Relaxed structures: P63/mmc BaAgSb(10-10) on Pnma Ca2Si(100)

1 cell of BaAgSb(10-10) on 1 of Ca2Si(100), with [1-210] along [010]; the film is strained by −0.7% and −2.3% in the plane and +0.9% along its normal. The learned potential PET-MAD placed the film on the substrate, for up to three pairs of terminations. DFT then relaxed up to 6 Å on each side of the interface, with the rest of the substrate held and the rest of the film rigid, and the same atoms of each slab alone.

The interface (12 Ag, 12 Ba, 24 Ca, 12 Sb and 12 Si atoms), relaxed in r2SCAN+rVV10:
72
Lattice="4.809 0 0 0 8.9982 0 0 0 64" pbc="T T F"
Ca 1.2 7.293 7.293
Ca 1.195 3.648 7.766
Si 3.605 5.552 8.409
Si 1.201 0.95 8.824
Ca 3.607 8.471 9.462
Ca 3.609 2.896 10.348
Ca 1.206 6.114 10.71
Ca 1.202 0.677 11.788
Si 3.607 8.062 12.448
Si 1.202 3.563 12.495
Ca 3.607 5.175 13.197
Ca 3.607 1.607 14.223
Ca 1.202 7.391 14.514
Ca 1.202 3.823 15.54
Si 3.607 5.436 16.242
Si 1.202 0.936 16.29
Ca 3.607 8.322 16.991
Ca 3.607 2.892 18.018
Ca 1.202 6.106 18.309
Ca 1.202 0.676 19.335
Si 3.607 8.062 20.037
Si 1.202 3.563 20.084
Ca 3.607 5.175 20.786
Ca 3.607 1.607 21.813
Ca 1.202 7.391 22.104
Ca 1.202 3.823 23.13
Si 3.607 5.436 23.832
Si 1.202 0.958 23.865
Ca 3.607 8.305 24.558
Ca 3.607 2.884 25.591
Ca 1.202 6.089 26.018
Ca 1.203 0.507 26.899
Si 3.607 8.028 27.532
Si 1.202 3.435 27.707
Ca 3.606 5.335 28.705
Ca 3.608 1.759 29.097
Ag 1.203 3.671 30.196
Sb 3.608 3.791 31.677
Ba 1.203 6.074 32.986
Ba 1.204 1.573 33.116
Sb 3.608 8.296 34.378
Ag 3.608 3.852 34.457
Sb 1.203 3.836 35.845
Ag 1.204 8.292 35.846
Ba 3.608 1.57 37.254
Ba 3.608 6.072 37.253
Ag 1.203 3.821 38.661
Sb 1.203 8.32 38.663
Sb 3.608 3.821 40.079
Ag 3.608 8.32 40.081
Ba 1.203 1.57 41.489
Ba 1.204 6.072 41.488
Ag 3.608 3.821 42.896
Sb 3.608 8.32 42.898
Sb 1.203 3.821 44.314
Ag 1.203 8.32 44.316
Ba 3.608 1.57 45.724
Ba 3.608 6.072 45.723
Ag 1.203 3.821 47.131
Sb 1.203 8.32 47.132
Sb 3.608 3.821 48.548
Ag 3.608 8.32 48.55
Ba 1.203 1.57 49.958
Ba 1.204 6.072 49.957
Ag 3.612 3.821 51.339
Sb 3.608 8.32 51.377
Sb 1.206 3.82 52.827
Ag 1.204 8.321 52.798
Ba 3.608 1.574 54.12
Ba 3.613 6.067 54.119
Sb 1.206 8.314 55.616
Ag 3.61 8.316 56.708

The strained slab of P63/mmc BaAgSb(10-10) alone (12 Ag, 12 Ba and 12 Sb atoms), relaxed in r2SCAN+rVV10:
36
Lattice="4.809 0 0 0 8.9982 0 0 0 40.32" pbc="T T F"
Ag 1.203 3.808 7.103
Sb 3.608 3.809 8.166
Ba 1.204 1.556 9.636
Ba 1.203 6.064 9.633
Ag 3.608 3.811 10.966
Sb 3.608 8.309 10.95
Sb 1.203 3.811 12.391
Ag 1.204 8.309 12.411
Ba 3.607 1.56 13.809
Ba 3.608 6.062 13.807
Ag 1.203 3.811 15.216
Sb 1.203 8.31 15.217
Sb 3.607 3.811 16.633
Ag 3.607 8.31 16.635
Ba 1.202 1.56 18.043
Ba 1.203 6.062 18.042
Ag 3.607 3.811 19.45
Sb 3.607 8.31 19.452
Sb 1.203 3.811 20.868
Ag 1.203 8.31 20.87
Ba 3.607 1.56 22.278
Ba 3.608 6.062 22.277
Ag 1.203 3.811 23.685
Sb 1.203 8.31 23.686
Sb 3.607 3.811 25.103
Ag 3.607 8.31 25.104
Ba 1.202 1.56 26.512
Ba 1.203 6.062 26.511
Ag 3.612 3.811 27.893
Sb 3.608 8.31 27.931
Sb 1.205 3.81 29.381
Ag 1.204 8.311 29.352
Ba 3.607 1.564 30.674
Ba 3.613 6.057 30.673
Sb 1.205 8.304 32.17
Ag 3.61 8.306 33.262
